Monoclinic LiCdGaTe3 from first principles

LiCdGaTe3 was built from AgCdGaTe3 (Cm; itself a constructed crystal) by replacing Ag by Au, then replacing Au by Li.

The geometry is from PBEsol (our DFT code, 420 eV cutoff) under symmetry constraints. Single-point runs followed with the hybrid HSE06 (VASP). Values from the machine-learned potential MACE-MPA-0 and r2SCAN (our DFT code) follow a separate relaxation.

Computing times, on virtual CPUs of a shared AMD EPYC server
Method | k-points | One run
PBEsol (our DFT code) | 6×6×5 | 83 s on 1 CPU
r2SCAN (our DFT code) | 6×6×5 | 47 s on 1 CPU
TPSSh (VASP) | 4×4×3 | not given
HSE06 (VASP) | 4×4×3 | not given
MACE-MPA-0 | n/a | under 1 s on 1 CPU
One run is the wall time to compute the 6-atom cell from scratch, at fixed geometry with those k-points, plus any analysis of its bands, orbitals and charges, which differs between methods.

Spin-orbit coupling is left out of the properties listed below, though the crystal holds Te.

Property | PBEsol | HSE06 | MACE-MPA-0 | r2SCAN
Band gap (eV) | 0.81 | 1.65 | n/a | 1.19
Formation energy (eV/atom) | −0.499 | n/a | −0.589 | −0.669
Volume per atom (Å³) | 30.75 | n/a | 32.51 | 31.64
Bulk modulus (GPa) | 32 | n/a | 27 | 32
Harmonic-mean hole mass (m_e) | 0.29 | n/a | n/a | 0.36
Shear modulus (GPa) | 12 | n/a | 12 | 14
Debye temperature from elasticity (K) | 165 | n/a | 166 | 175
Highest TO phonon at Γ (cm⁻¹) | 363 | n/a | 341 | 348

In PBEsol the gap is direct; the valence edge is mainly Te p.

At 0 K, PBEsol finds no imaginary vibration at the zone centre.

The crystal is monoclinic (Cm). Its primitive cell in POSCAR format:
LiCdGaTe3
1.0
-4.6208 2.1913 -5.7201
-4.6209 -2.1916 -5.7202
-2.72 0.0001 5.7431
Ga Li Cd Te
1 1 1 3
Direct
0.66 0.6599 0.684
0.9986 0.9987 0.9946
0.329 0.3289 0.3403
0.1573 0.1572 0.4328
0.5021 0.5022 0.7615
0.8284 0.8283 0.0653

Li has 4 Te at 2.66 to 2.75 Å; Cd has 4 Te at 2.78 to 2.83 Å; Ga has 4 Te at 2.57 to 2.70 Å.